Relaxed point defects in Tl4Al4Si2BeS13 (I-4c2)

Each is one defect in a periodic cell, named by the atoms that it adds and removes. Nearby atoms may have rearranged, and its site needn't be the most stable one. Unless it was free, the lattice is the bulk crystal's, which may come from another functional.

P in place of one S atom (Al8Be2PS25Si4Tl8, charge +1), loosely relaxed in r2SCAN:
48
Lattice="6.0564 6.0564 -8.5594 6.0564 6.0564 8.5594 6.0564 -6.0564 -8.5594" pbc="T T T"
Si 9.061 3.095 -12.74
Al 10.514 0.149 -11.557
S 15.668 3.782 -11.107
S 9.862 2.183 -10.958
Tl 12.346 3.533 -9.622
S 7.549 5.087 -9.581
S 7.02 -4.317 -7.708
S 11.063 1.42 -7.463
Tl 9.514 6.258 -7.481
Tl 14.563 5.875 -7.339
Tl 8.502 0 -7.164
S 8.281 3.583 -6.2
S 14.272 2.417 -6.061
Al 5.956 -3.85 -5.865
Al 6.167 4.177 -5.726
Al 12.12 1.903 -5.609
S 6.829 -2.203 -4.591
P 6.421 6.311 -4.568
S 5.235 2.518 -4.488
Si 8.759 -3.003 -4.353
S 11.173 3.502 -4.365
S 8.587 0.878 -4.254
Si 9.119 2.958 -4.343
Si 3.183 3.079 -4.304
S 15.03 5.207 -4.268
S 8.524 6.826 -4.269
S 12.09 -0.014 -4.23
S 3.539 -0.899 -4.084
S 13.06 8.614 -4.138
Al 10.129 -0.079 -2.932
S 2.421 2.247 -2.495
S 8.415 3.737 -2.47
Al 7.319 5.695 -2.315
Tl 6.07 2.061 -1.587
Tl 11.708 3.627 -1.274
S 5.275 5.004 -1.344
S 10.453 1.005 -1.079
Tl 12.264 8.578 -1.01
S 7.867 7.148 -0.795
Be 12.053 0.089 -0.041
Be 6.329 6.118 0.249
S 11.074 10.654 1.023
S 7.198 4.505 1.24
Tl 9.775 5.878 1.447
S 9.81 2.42 2.49
S 3.944 3.431 2.512
Al 6.077 4.062 3.051
Al 7.98 6.128 5.677
